Relaxed structures from a DFT study of WCl6 adsorbed on α-cristobalite SiO2(101) with 2.4 OSiMe3 and 2.4 OH per nm²

They can include metastable forms and reference structures, such as a clean host or a free molecule. Learned potentials proposed many of the starting structures, and made any amorphous part.

A slab (C12Cl6H48O64Si36W), relaxed in r2SCAN+rVV10 with the first 40 atoms held:
167
Lattice="12.8567 0 0 -2.0524 12.6918 0 0 0 33" pbc="T T F"
H 7.08 2.814 5
H 3.353 5.987 5
H -0.375 9.16 5
H 8.755 12.333 5
H 1.73 0.184 5.474
H 10.859 3.357 5.474
H 7.132 6.53 5.474
H 3.405 9.703 5.474
O 5.86 1.102 6.332
O 2.133 4.275 6.332
O 11.262 7.448 6.332
O 7.535 10.621 6.332
Si 6.589 2.542 6.355
Si 2.862 5.715 6.355
Si -0.866 8.888 6.355
Si 8.264 12.061 6.355
Si 2.254 0.294 6.843
O 9.267 0.518 6.773
Si 11.383 3.467 6.843
O 5.539 3.691 6.773
Si 7.656 6.64 6.843
O 1.812 6.864 6.773
Si 3.929 9.813 6.843
O 10.941 10.037 6.773
O 0 2.816 6.898
O 9.129 5.989 6.898
O 5.402 9.162 6.898
O 1.675 12.335 6.898
Si 5.232 0.017 7.345
O 2.383 1.84 7.29
Si 1.505 3.19 7.345
O 11.512 5.013 7.29
Si 10.634 6.363 7.345
O 7.785 8.186 7.29
Si 6.907 9.536 7.345
O 4.058 11.358 7.29
O 7.806 2.577 7.414
O 4.078 5.75 7.414
O 0.351 8.923 7.414
O 9.48 12.096 7.414
Si 9.104 1.722 7.835
Si 5.377 4.891 7.847
Si 1.649 8.069 7.838
O 10.41 2.672 7.866
O 6.681 5.845 7.866
O 2.957 9.016 7.865
Si 10.778 11.235 7.854
O -0.774 12.19 7.865
O 5.275 0.639 8.834
O 10.67 6.996 8.831
O 6.944 10.148 8.846
O 1.513 3.802 8.852
O 8.885 1.116 9.308
O 5.186 4.294 9.335
O 1.432 7.486 9.321
O 10.588 10.641 9.345
O 9.61 5.068 10.238
O 2.107 11.41 10.226
Si 4.83 0.188 10.317
O 0.474 1.894 10.305
Si 10.247 6.553 10.323
O 5.885 8.217 10.256
Si 6.51 9.705 10.337
Si 1.116 3.376 10.362
O 11.093 0.562 10.665
O 7.377 3.764 10.744
O 3.638 6.938 10.667
Si 9.596 1.149 10.753
Si 5.865 4.321 10.802
Si 2.143 7.531 10.767
O -0.113 10.091 10.792
Si -1.619 10.672 10.828
O 3.727 1.218 10.886
O 9.139 7.572 10.906
O 5.388 10.714 10.918
O 0.021 4.382 11.005
O 6.103 0.226 11.304
Si 12.549 0.881 11.299
O 9.688 2.66 11.33
O 2.413 3.432 11.323
Si 8.878 4.056 11.271
O 11.536 6.606 11.288
Si 5.108 7.224 11.272
O 7.764 9.758 11.347
Si 1.389 10.425 11.297
O 5.914 5.831 11.392
O 2.216 9.035 11.365
O -1.543 12.185 11.402
O 8.715 0.23 11.731
Si 3.636 2.514 11.849
O 4.998 3.382 11.782
O 1.286 6.601 11.755
O 10.34 9.759 11.81
Si 5.305 12.049 11.833
Si -0.081 5.749 11.871
Si 8.998 8.86 11.881
O 12.453 1.484 12.802
O 8.927 4.641 12.781
O 5.051 7.831 12.777
O 1.435 11.064 12.788
H 12.085 2.366 12.914
H 4.655 8.698 12.908
H 1.072 11.946 12.92
H 8.464 5.462 12.972
O 3.389 2.003 13.353
O -0.294 5.453 13.438
O 8.735 8.355 13.376
H 0.002 8.571 13.38
O 5.124 11.658 13.381
H 7.648 2.125 13.614
H 5.972 1.653 13.908
H 11.198 8.243 13.869
H 3.966 4.947 14.194
C -0.622 8.207 14.2
H 9.885 0.53 14.295
C 6.978 1.645 14.333
H 6.905 6.025 14.313
H 6.324 9.792 14.294
H 0.974 3.674 14.418
H 2.345 6.868 14.369
H 5.308 3.939 14.735
Si -0.08 6.508 14.722
Si 5.477 12.598 14.72
Si 3.207 2.67 14.871
C 4.267 4.203 14.935
Si 8.082 8.124 14.881
H 7.741 11.571 14.904
H -0.508 8.917 15.024
C 7.321 12.573 15.01
H 0.847 2.046 15.083
H 8.474 5.636 15.068
C 7.63 6.328 15.077
C 6.534 9.126 15.129
H 6.969 2.267 15.232
C 1.399 2.986 15.151
C 1.71 6.605 15.218
H 5.668 8.473 15.256
H 2.08 5.673 15.644
H 10.704 5.769 15.844
H 3.468 11.722 15.831
H 4.227 4.683 15.917
H 9.617 0.235 16.016
H 3.298 0.455 15.967
H 7.122 6.203 16.039
H 1.828 7.387 15.973
H 6.636 9.737 16.027
H 9.633 9.704 15.966
H 4.855 1.279 16.104
C 3.776 1.425 16.125
H 1.233 3.404 16.148
C 11.761 5.811 16.114
H 10.239 8.057 16.15
C 9.337 8.666 16.145
C 4.506 11.877 16.133
Cl 9.514 3.161 16.236
H -0.771 4.793 16.342
H 4.904 10.914 16.451
H -1 6.408 17.024
H 4.509 12.545 16.997
H 3.507 1.763 17.13
H 8.892 8.618 17.143
Cl 6.706 3.337 17.817
Cl 8.97 5.607 18.318
W 8.922 3.32 18.431
Cl 8.86 1.031 18.605
Cl 11.137 3.31 19.022
Cl 8.316 3.466 20.642

A slab (C12Cl6H48O64Si36W), relaxed in r2SCAN+rVV10 with the first 40 atoms held:
167
Lattice="12.8567 0 0 -2.0524 12.6918 0 0 0 33" pbc="T T F"
H 7.08 2.814 5
H 3.353 5.987 5
H -0.375 9.16 5
H 8.755 12.333 5
H 1.73 0.184 5.474
H 10.859 3.357 5.474
H 7.132 6.53 5.474
H 3.405 9.703 5.474
O 5.86 1.102 6.332
O 2.133 4.275 6.332
O 11.262 7.448 6.332
O 7.535 10.621 6.332
Si 6.589 2.542 6.355
Si 2.862 5.715 6.355
Si -0.866 8.888 6.355
Si 8.264 12.061 6.355
Si 2.254 0.294 6.843
O 9.267 0.518 6.773
Si 11.383 3.467 6.843
O 5.539 3.691 6.773
Si 7.656 6.64 6.843
O 1.812 6.864 6.773
Si 3.929 9.813 6.843
O 10.941 10.037 6.773
O 0 2.816 6.898
O 9.129 5.989 6.898
O 5.402 9.162 6.898
O 1.675 12.335 6.898
Si 5.232 0.017 7.345
O 2.383 1.84 7.29
Si 1.505 3.19 7.345
O 11.512 5.013 7.29
Si 10.634 6.363 7.345
O 7.785 8.186 7.29
Si 6.907 9.536 7.345
O 4.058 11.358 7.29
O 7.806 2.577 7.414
O 4.078 5.75 7.414
O 0.351 8.923 7.414
O 9.48 12.096 7.414
Si 9.104 1.723 7.833
Si 5.377 4.892 7.846
Si 1.648 8.068 7.84
O 10.411 2.672 7.866
O 6.681 5.845 7.866
O 2.957 9.015 7.866
Si 10.778 11.234 7.856
O -0.774 12.19 7.866
O 5.277 0.63 8.838
O 10.685 7.003 8.827
O 6.926 10.156 8.845
O 1.523 3.799 8.85
O 8.885 1.123 9.309
O 5.184 4.296 9.332
O 1.429 7.486 9.326
O 10.587 10.639 9.347
O 9.618 5.064 10.201
Si 4.838 0.186 10.326
O 0.503 1.883 10.314
Si 10.254 6.549 10.313
O 5.866 8.23 10.256
Si 6.501 9.714 10.34
O 2.116 11.408 10.252
Si 1.129 3.371 10.36
O 11.104 0.58 10.651
Si 9.607 1.164 10.748
O 7.383 3.775 10.729
O 3.628 6.931 10.676
Si 5.87 4.327 10.795
Si 2.132 7.525 10.777
O -0.114 10.089 10.794
Si -1.623 10.661 10.833
O 3.733 1.218 10.887
O 9.137 7.562 10.886
O 0.026 4.378 10.981
O 5.397 10.724 10.957
O 6.113 0.237 11.311
Si 12.557 0.879 11.301
O 9.693 2.674 11.327
O 2.425 3.44 11.321
Si 8.885 4.07 11.25
O 11.53 6.593 11.295
Si 5.099 7.228 11.271
O 7.772 9.758 11.328
Si 1.384 10.419 11.312
O 5.915 5.838 11.385
O 2.209 9.028 11.377
O -1.554 12.173 11.414
O 8.734 0.243 11.731
Si 3.647 2.518 11.845
O 5.012 3.382 11.775
O 1.274 6.598 11.768
O 10.34 9.738 11.812
Si -0.085 5.73 11.868
Si 8.992 8.846 11.866
Si 5.321 12.073 11.853
O 8.935 4.689 12.748
O 12.453 1.476 12.805
O 5.048 7.834 12.776
O 1.416 11.048 12.808
H 12.077 2.353 12.924
H 8.46 5.508 12.917
H 4.649 8.7 12.904
H 1.068 11.936 12.941
O 8.696 8.32 13.349
O 3.403 2.015 13.352
O -0.304 5.378 13.421
O 5.151 11.728 13.413
H -0.046 8.47 13.526
H 7.761 2.162 13.587
H 6.065 1.81 13.921
H 11.107 8.151 13.855
H 3.751 5.046 14.017
H 6.731 6.05 14.209
H 9.949 0.358 14.256
C 7.075 1.746 14.329
C -0.747 8.083 14.271
H 6.368 9.888 14.279
H 0.899 3.563 14.42
H 5.188 4.158 14.529
H 2.173 6.846 14.688
Si 5.501 12.682 14.744
Si 3.209 2.751 14.837
C 4.143 4.362 14.775
Si -0.251 6.362 14.772
Si 7.997 8.083 14.833
H 8.257 5.578 15
C 7.449 6.311 14.993
H 0.915 1.935 15.102
H -0.695 8.755 15.133
C 6.517 9.179 15.093
C 7.331 12.662 15.107
H 7.13 2.392 15.21
C 1.387 2.919 15.153
H 5.607 8.584 15.186
H 7.718 11.67 15.344
C 1.476 6.492 15.451
H 10.458 5.468 15.617
H 4.121 4.886 15.733
H 3.451 11.881 15.843
H 1.856 5.555 15.852
H 6.915 6.211 15.943
H 9.659 9.509 15.947
Cl -0.922 11.594 15.904
H 3.54 0.62 16.017
H 9.594 0.62 15.962
C 11.477 5.54 16.001
H 6.642 9.751 16.015
C 3.929 1.635 16.131
H 5.016 1.586 16.087
H 1.202 3.331 16.148
H 10.112 7.813 16.118
C 9.271 8.502 16.12
C 4.497 11.973 16.14
H 11.829 4.523 16.19
H 1.477 7.228 16.261
H 4.851 10.978 16.41
H 11.449 6.068 16.958
H 4.539 12.602 17.033
H 3.646 1.983 17.128
H 8.817 8.484 17.115
Cl -0.872 9.183 18.079
Cl 9.626 11.423 18.165
W -0.938 11.473 18.194
Cl 1.349 11.522 18.239
Cl 1.061 1.069 18.322
Cl -0.984 11.35 20.486

A slab (C12Cl6H48O64Si36W), relaxed in r2SCAN+rVV10 with the first 40 atoms held:
167
Lattice="12.8567 0 0 -2.0524 12.6918 0 0 0 33" pbc="T T F"
H 7.08 2.814 5
H 3.353 5.987 5
H -0.375 9.16 5
H 8.755 12.333 5
H 1.73 0.184 5.474
H 10.859 3.357 5.474
H 7.132 6.53 5.474
H 3.405 9.703 5.474
O 5.86 1.102 6.332
O 2.133 4.275 6.332
O 11.262 7.448 6.332
O 7.535 10.621 6.332
Si 6.589 2.542 6.355
Si 2.862 5.715 6.355
Si -0.866 8.888 6.355
Si 8.264 12.061 6.355
Si 2.254 0.294 6.843
O 9.267 0.518 6.773
Si 11.383 3.467 6.843
O 5.539 3.691 6.773
Si 7.656 6.64 6.843
O 1.812 6.864 6.773
Si 3.929 9.813 6.843
O 10.941 10.037 6.773
O 0 2.816 6.898
O 9.129 5.989 6.898
O 5.402 9.162 6.898
O 1.675 12.335 6.898
Si 5.232 0.017 7.345
O 2.383 1.84 7.29
Si 1.505 3.19 7.345
O 11.512 5.013 7.29
Si 10.634 6.363 7.345
O 7.785 8.186 7.29
Si 6.907 9.536 7.345
O 4.058 11.358 7.29
O 7.806 2.577 7.414
O 4.078 5.75 7.414
O 0.351 8.923 7.414
O 9.48 12.096 7.414
Si 9.104 1.723 7.832
Si 5.377 4.891 7.847
Si 1.648 8.068 7.841
O 10.411 2.671 7.866
O 6.681 5.845 7.866
O 2.957 9.016 7.866
Si 10.778 11.234 7.855
O -0.774 12.189 7.865
O 5.278 0.629 8.838
O 1.536 3.802 8.847
O 10.68 7 8.829
O 6.92 10.152 8.848
O 8.877 1.125 9.305
O 5.184 4.296 9.335
O 1.429 7.485 9.326
O 10.587 10.64 9.346
O 9.585 5.075 10.203
Si 4.83 0.192 10.324
O 0.488 1.885 10.283
Si 1.12 3.37 10.348
Si 10.237 6.553 10.314
O 5.849 8.239 10.267
Si 6.491 9.72 10.345
O 2.108 11.413 10.255
O 11.094 0.579 10.643
Si 9.6 1.171 10.742
O 3.617 6.927 10.693
O 7.365 3.764 10.756
Si 5.856 4.33 10.805
Si 2.122 7.523 10.781
O -0.119 10.095 10.803
Si -1.628 10.67 10.834
O 3.726 1.232 10.873
O 0.01 4.384 10.944
O 9.13 7.577 10.886
O 5.39 10.735 10.962
O 6.1 0.245 11.317
Si 12.548 0.887 11.282
O 9.692 2.682 11.319
O 2.396 3.432 11.336
Si 8.872 4.072 11.257
O 11.51 6.586 11.301
Si 5.09 7.231 11.282
O 7.76 9.764 11.337
Si 1.381 10.422 11.315
O 5.912 5.843 11.386
O 2.202 9.028 11.379
O -1.559 12.184 11.406
O 8.723 0.257 11.727
Si 3.628 2.517 11.849
O 4.982 3.399 11.787
O 1.253 6.599 11.767
O 10.332 9.753 11.814
Si -0.099 5.719 11.855
Si 8.986 8.857 11.871
Si 5.311 12.086 11.855
O 12.445 1.504 12.778
O 8.935 4.687 12.756
O 5.045 7.832 12.789
O 1.423 11.047 12.813
H 12.078 2.387 12.886
H 8.442 5.493 12.938
H 4.634 8.692 12.923
H 1.08 11.936 12.95
O 3.387 1.987 13.347
O -0.31 5.324 13.398
O 8.705 8.334 13.357
O 5.151 11.761 13.422
H 7.7 2.228 13.546
H -0.063 8.399 13.554
H 11.081 8.063 13.819
H 6.042 1.808 13.976
H 9.988 0.528 14.139
H 3.721 4.976 14.146
H 6.695 6.096 14.183
H 6.366 9.892 14.23
C 7.077 1.784 14.325
C -0.788 8.005 14.273
H 0.857 3.494 14.446
Si 7.629 0.045 14.715
H 5.149 4.074 14.655
Si -0.306 6.279 14.771
H 2.116 6.777 14.783
Si 7.994 8.104 14.838
Si 3.16 2.656 14.858
C 4.099 4.265 14.886
C 9.475 0.043 14.971
H 8.197 5.594 15
C 7.404 6.342 14.979
H 0.86 1.837 15.05
H -0.778 8.677 15.135
C 6.541 9.239 15.084
H 7.838 11.731 15.079
H 7.155 2.43 15.204
C 1.335 2.815 15.154
H 5.627 8.668 15.258
H 10.371 5.371 15.492
C 1.399 6.379 15.507
H 3.497 0.457 15.926
H 9.722 0.601 15.88
H 4.053 4.752 15.862
H 1.771 5.42 15.863
C 11.372 5.42 15.926
H 6.853 6.249 15.919
H 9.663 9.486 16.034
H 6.716 9.87 15.956
H 3.608 12.009 15.992
C 3.837 1.477 16.125
H 11.711 4.393 16.081
H 10.085 7.777 16.149
H 4.925 1.474 16.161
H 1.139 3.18 16.166
C 9.254 8.479 16.154
Cl 1.516 10.141 16.169
C 4.678 12.068 16.198
H 1.378 7.066 16.358
H 5.016 11.069 16.472
H 11.303 5.901 16.903
H 6.871 0.03 17.062
H 3.468 1.754 17.116
H 8.778 8.428 17.137
Cl -0.717 11.772 17.801
Cl -0.61 8.533 18.052
W 0.894 10.24 18.366
Cl 2.381 11.923 18.772
Cl 2.514 8.692 18.871
Cl 0.239 10.327 20.567

A slab (C12Cl6H48O64Si36W), relaxed in r2SCAN+rVV10 with the first 40 atoms held:
167
Lattice="12.8567 0 0 -2.0524 12.6918 0 0 0 33" pbc="T T F"
H 7.08 2.814 5
H 3.353 5.987 5
H -0.375 9.16 5
H 8.755 12.333 5
H 1.73 0.184 5.474
H 10.859 3.357 5.474
H 7.132 6.53 5.474
H 3.405 9.703 5.474
O 5.86 1.102 6.332
O 2.133 4.275 6.332
O 11.262 7.448 6.332
O 7.535 10.621 6.332
Si 6.589 2.542 6.355
Si 2.862 5.715 6.355
Si -0.866 8.888 6.355
Si 8.264 12.061 6.355
Si 2.254 0.294 6.843
O 9.267 0.518 6.773
Si 11.383 3.467 6.843
O 5.539 3.691 6.773
Si 7.656 6.64 6.843
O 1.812 6.864 6.773
Si 3.929 9.813 6.843
O 10.941 10.037 6.773
O 0 2.816 6.898
O 9.129 5.989 6.898
O 5.402 9.162 6.898
O 1.675 12.335 6.898
Si 5.232 0.017 7.345
O 2.383 1.84 7.29
Si 1.505 3.19 7.345
O 11.512 5.013 7.29
Si 10.634 6.363 7.345
O 7.785 8.186 7.29
Si 6.907 9.536 7.345
O 4.058 11.358 7.29
O 7.806 2.577 7.414
O 4.078 5.75 7.414
O 0.351 8.923 7.414
O 9.48 12.096 7.414
Si 9.105 1.724 7.831
Si 5.377 4.892 7.847
Si 1.648 8.068 7.841
O 10.411 2.672 7.866
O 6.681 5.845 7.866
O 2.957 9.015 7.866
Si 10.778 11.234 7.855
O -0.774 12.19 7.865
O 5.277 0.634 8.835
O 1.526 3.801 8.848
O 10.685 6.998 8.829
O 6.924 10.147 8.851
O 8.885 1.123 9.305
O 5.184 4.297 9.335
O 1.427 7.485 9.326
O 10.583 10.641 9.345
O 9.592 5.073 10.205
O 2.095 11.417 10.241
Si 4.821 0.194 10.318
O 0.48 1.893 10.304
Si 10.239 6.553 10.314
O 5.846 8.234 10.265
Si 6.49 9.714 10.347
Si 1.114 3.379 10.354
O 11.093 0.577 10.667
Si 9.597 1.168 10.746
O 3.613 6.927 10.695
O 7.367 3.77 10.755
Si 5.855 4.33 10.805
Si 2.12 7.53 10.781
O -0.123 10.088 10.798
Si -1.63 10.668 10.832
O 3.717 1.235 10.866
O 9.126 7.579 10.873
O 0.012 4.397 10.957
O 5.385 10.729 10.958
O 6.089 0.239 11.312
Si 12.55 0.885 11.3
O 9.687 2.679 11.323
O 2.399 3.444 11.33
Si 8.873 4.073 11.258
O 11.505 6.594 11.309
Si 5.085 7.23 11.284
O 7.752 9.753 11.349
Si 1.376 10.426 11.307
O 5.905 5.841 11.391
O 2.205 9.038 11.37
O -1.555 12.182 11.406
O 8.71 0.254 11.72
Si 3.624 2.52 11.842
O 4.984 3.393 11.784
O 1.249 6.616 11.774
O 10.328 9.753 11.812
Si 5.301 12.08 11.85
Si -0.102 5.734 11.866
Si 8.988 8.85 11.87
O 12.461 1.485 12.805
O 8.938 4.686 12.758
O 5.04 7.834 12.79
O 1.415 11.058 12.801
H 12.092 2.365 12.928
H 8.45 5.495 12.94
H 4.626 8.692 12.923
H 1.073 11.947 12.935
O 3.374 1.989 13.338
O -0.311 5.35 13.412
O 8.729 8.31 13.355
O 5.137 11.756 13.417
H 7.713 2.229 13.539
H -0.057 8.439 13.606
H 6.042 1.812 13.913
H 11.091 8.11 13.902
H 9.956 0.539 14.043
H 3.748 4.972 14.125
H 6.679 6.086 14.122
H 6.396 9.87 14.173
C 7.063 1.786 14.298
C -0.769 8.035 14.332
H 0.891 3.53 14.51
H 5.181 4.074 14.626
Si 7.619 0.05 14.7
H 2.146 6.772 14.738
Si -0.279 6.299 14.789
Si 7.993 8.073 14.823
C 9.471 0.082 14.907
Si 3.191 2.657 14.856
C 4.132 4.265 14.864
C 7.366 6.323 14.94
H 8.148 5.564 14.989
H 7.848 11.78 15.046
H 0.884 1.863 15.084
C 6.576 9.253 15.053
H 7.114 2.432 15.179
C 1.374 2.833 15.196
H -0.732 8.687 15.21
H 5.651 8.719 15.278
C 1.442 6.402 15.488
H 10.423 5.366 15.574
H 9.729 0.683 15.784
H 4.093 4.756 15.839
H 4.987 1.348 15.947
H 1.814 5.452 15.865
H 6.782 6.239 15.861
H 6.791 9.921 15.887
H 3.442 0.493 16.031
C 11.437 5.43 15.974
H 9.665 9.401 16.048
H 3.666 11.843 15.997
Cl 10.732 12.017 16.032
C 3.916 1.477 16.09
H 11.794 4.408 16.125
H 1.203 3.181 16.219
H 10.057 7.686 16.183
C 9.238 8.401 16.165
C 4.715 12.056 16.207
H 1.443 7.116 16.317
H 5.179 11.128 16.539
H 6.808 0.074 17.037
H 11.394 5.917 16.951
H 3.76 1.858 17.102
H 8.736 8.368 17.137
Cl 11.543 1.703 17.828
Cl 8.226 11.414 18.031
W 10.327 12.303 18.266
Cl 1.604 0.516 18.565
Cl 11.168 10.21 18.672
Cl 9.914 12.59 20.507

A slab (C12Cl6H48O64Si36W), relaxed in r2SCAN+rVV10 with the first 40 atoms held:
167
Lattice="12.8567 0 0 -2.0524 12.6918 0 0 0 33" pbc="T T F"
H 7.08 2.814 5
H 3.353 5.987 5
H -0.375 9.16 5
H 8.755 12.333 5
H 1.73 0.184 5.474
H 10.859 3.357 5.474
H 7.132 6.53 5.474
H 3.405 9.703 5.474
O 5.86 1.102 6.332
O 2.133 4.275 6.332
O 11.262 7.448 6.332
O 7.535 10.621 6.332
Si 6.589 2.542 6.355
Si 2.862 5.715 6.355
Si -0.866 8.888 6.355
Si 8.264 12.061 6.355
Si 2.254 0.294 6.843
O 9.267 0.518 6.773
Si 11.383 3.467 6.843
O 5.539 3.691 6.773
Si 7.656 6.64 6.843
O 1.812 6.864 6.773
Si 3.929 9.813 6.843
O 10.941 10.037 6.773
O 0 2.816 6.898
O 9.129 5.989 6.898
O 5.402 9.162 6.898
O 1.675 12.335 6.898
Si 5.232 0.017 7.345
O 2.383 1.84 7.29
Si 1.505 3.19 7.345
O 11.512 5.013 7.29
Si 10.634 6.363 7.345
O 7.785 8.186 7.29
Si 6.907 9.536 7.345
O 4.058 11.358 7.29
O 7.806 2.577 7.414
O 4.078 5.75 7.414
O 0.351 8.923 7.414
O 9.48 12.096 7.414
Si 9.105 1.716 7.849
Si 5.378 4.895 7.838
Si 1.648 8.068 7.832
Si 10.774 11.236 7.843
O 10.409 2.672 7.865
O 6.682 5.846 7.864
O 2.956 9.017 7.864
O -0.774 12.187 7.867
O 5.275 0.642 8.841
O 10.676 6.986 8.833
O 6.956 10.154 8.844
O 1.51 3.797 8.864
O 8.929 1.106 9.334
O 5.186 4.292 9.317
O 1.438 7.459 9.306
O 10.539 10.624 9.317
O 2.196 11.332 10.146
O 6.045 8.135 10.229
Si 4.894 0.113 10.32
O 0.542 1.848 10.283
O 9.791 4.98 10.28
Si 10.364 6.491 10.336
Si 6.615 9.643 10.338
Si 1.196 3.324 10.386
O 3.729 6.966 10.531
O 7.464 3.812 10.599
O -0.073 10.034 10.559
O 11.141 0.56 10.719
Si 5.934 4.292 10.746
Si 2.219 7.49 10.714
Si -1.57 10.613 10.747
Si 9.621 1.099 10.796
O 3.793 1.074 11.012
O 9.243 7.451 10.991
O 5.482 10.579 11.009
O 0.135 4.289 11.156
O 11.709 6.579 11.215
Si 5.174 7.195 11.217
Si 1.392 10.359 11.164
O 6.193 0.115 11.272
Si 12.635 0.827 11.284
O 2.544 3.34 11.279
Si 8.924 4.027 11.265
O 2.23 8.988 11.333
O 7.911 9.699 11.29
O -1.469 12.118 11.342
O 9.653 2.594 11.416
O 5.915 5.773 11.404
O 5.154 3.255 11.692
O 1.454 6.498 11.715
O 8.773 0.119 11.757
O 10.468 9.677 11.769
Si 3.763 2.451 11.863
Si 0.044 5.732 11.9
Si 9.115 8.8 11.884
Si 5.362 11.941 11.881
O 1.285 11.024 12.634
O 5.044 7.838 12.7
H 0.777 11.836 12.719
O -0.2 1.399 12.8
O 8.848 4.645 12.762
H 4.764 8.756 12.779
H 8.505 5.538 12.867
H 12.245 2.252 12.971
H 0.039 8.666 13.132
O 3.599 2.121 13.429
O 8.844 8.365 13.393
O 5.088 11.542 13.416
O -0.206 5.631 13.489
H 6.388 1.827 13.586
H 4.343 5.199 13.783
H 11.324 8.409 13.871
H 2.551 7.1 14.049
H 1.406 4.202 14.125
C -0.462 8.406 14.066
H 8.032 1.6 14.181
C 6.977 1.466 14.435
H 5.67 4.193 14.366
H 2.077 12.606 14.471
C 4.655 4.533 14.59
Si 0.158 6.767 14.675
H 6.534 9.79 14.741
Cl 10.343 0.03 14.763
H 1.163 2.59 14.777
Si 3.508 3.078 14.797
H 5.956 8.126 14.848
H -0.242 9.209 14.775
H 2.558 10.936 14.767
Si 4.549 12.361 14.775
C 1.719 3.52 14.912
H 7.578 5.864 14.965
H 9.341 5.864 15.043
C 1.991 6.939 14.971
Si 8.412 8.194 14.983
C 2.752 11.974 15.044
Cl 11.272 3.064 15.111
C 6.692 8.83 15.236
H 6.764 2.116 15.284
C 8.444 6.377 15.395
H 4.693 5.128 15.506
H 2.428 6.086 15.489
H 2.144 7.82 15.603
H 9.739 10.171 15.659
H 1.436 3.948 15.875
Cl 0.382 0.462 15.983
C 9.607 9.155 16.041
H 10.591 8.69 16.099
H 2.515 12.089 16.104
H 11.119 6.147 16.181
C -0.655 6.237 16.263
H 6.506 8.97 16.304
H 6.447 11.647 16.31
C 5.362 11.718 16.323
H 4.952 1.786 16.412
C 3.93 2.154 16.355
H 3.252 1.316 16.523
W 11.157 1.257 16.511
H 8.388 6.239 16.479
H -0.267 5.278 16.611
H 4.961 10.73 16.557
H -0.44 6.979 17.038
H 9.212 9.231 17.057
H 5.077 12.383 17.144
Cl 9.079 1.987 17.156
H 3.785 2.858 17.18
Cl 8.801 12.192 17.96
Cl 12.15 2.522 18.156
